Relaxed structures: Mo(110) on TiO2(101) (anatase structure)

The metal film is strained to fit the substrate, and the learned potential PET-MAD placed it. DFT then relaxed the substrate's upper half and the film's two nearest planes, with the rest of the film rigid.

The substrate's slab alone (36 O and 18 Ti atoms), relaxed in r2SCAN+rVV10:
54
Lattice="-4.1556 3.5429 0 -8.0713 -7.0857 0 0 0 28.7088" pbc="T T F"
O -8.068 -5.075 5.5
O -6.762 -1.533 5.5
O -5.457 2.01 5.5
O -9.415 -2.567 6.119
O -3.954 -2.567 6.119
O -2.648 0.976 6.119
Ti -9.578 -4.518 6.312
Ti -8.272 -0.976 6.312
Ti -2.812 -0.976 6.312
O -11.418 -3.841 6.902
O -5.957 -3.841 6.902
O -4.652 -0.298 6.902
Ti -6.956 -5.484 6.95
Ti -5.651 -1.941 6.95
Ti -4.346 1.602 6.95
O -8.734 -4.829 7.853
O -7.429 -1.286 7.853
O -1.968 -1.286 7.853
O -6.627 -5.606 8.957
O -5.321 -2.063 8.957
O -4.016 1.48 8.957
Ti -8.311 -4.986 9.723
Ti -7.006 -1.443 9.723
Ti -5.701 2.1 9.723
O -8.007 -3.086 9.87
O -6.702 0.457 9.87
O -1.241 0.457 9.87
O -10.067 -4.338 10.398
O -8.762 -0.796 10.398
O -3.301 -0.796 10.398
Ti -9.799 -2.425 10.512
Ti -4.338 -2.426 10.512
Ti -3.033 1.117 10.512
O -7.286 -5.363 11.332
O -5.981 -1.82 11.332
O -4.675 1.723 11.332
O -9.335 -2.596 12.423
O -3.874 -2.596 12.423
O -2.569 0.947 12.423
Ti -6.919 -5.498 13.365
O -12.084 -3.595 13.384
O -6.623 -3.595 13.384
Ti -5.614 -1.955 13.365
O -5.318 -0.052 13.384
Ti -4.309 1.588 13.365
Ti -8.464 -2.917 13.938
Ti -7.159 0.626 13.938
Ti -1.698 0.626 13.938
O -8.635 -4.866 14.149
O -7.329 -1.323 14.149
O -1.869 -1.323 14.149
O -9.968 -2.363 14.79
O -4.508 -2.363 14.79
O -3.202 1.18 14.79

The strained film alone (32 Mo atoms), relaxed in r2SCAN+rVV10:
32
Lattice="-4.1556 3.5429 0 -8.0713 -7.0857 0 0 0 28.7088" pbc="T T F"
Mo -8.926 -4.843 17.18
Mo -5.869 -3.957 17.18
Mo -11.003 -3.072 17.18
Mo -7.947 -2.186 17.18
Mo -4.89 -1.3 17.18
Mo -1.833 -0.414 17.18
Mo -6.968 0.471 17.18
Mo -3.911 1.357 17.18
Mo -7.397 -4.401 19.258
Mo -4.34 -3.515 19.258
Mo -9.475 -2.629 19.258
Mo -6.418 -1.744 19.258
Mo -3.361 -0.858 19.258
Mo -0.304 0.028 19.258
Mo -5.439 0.913 19.258
Mo -2.382 1.799 19.258
Mo -8.924 -4.843 21.455
Mo -5.868 -3.958 21.455
Mo -11.002 -3.072 21.455
Mo -7.946 -2.186 21.455
Mo -4.889 -1.301 21.455
Mo -1.832 -0.415 21.455
Mo -6.966 0.471 21.455
Mo -3.91 1.357 21.455
Mo -7.396 -4.401 23.678
Mo -4.339 -3.515 23.678
Mo -9.474 -2.629 23.678
Mo -6.417 -1.743 23.678
Mo -3.36 -0.858 23.678
Mo -0.304 0.028 23.678
Mo -5.438 0.914 23.678
Mo -2.381 1.8 23.678
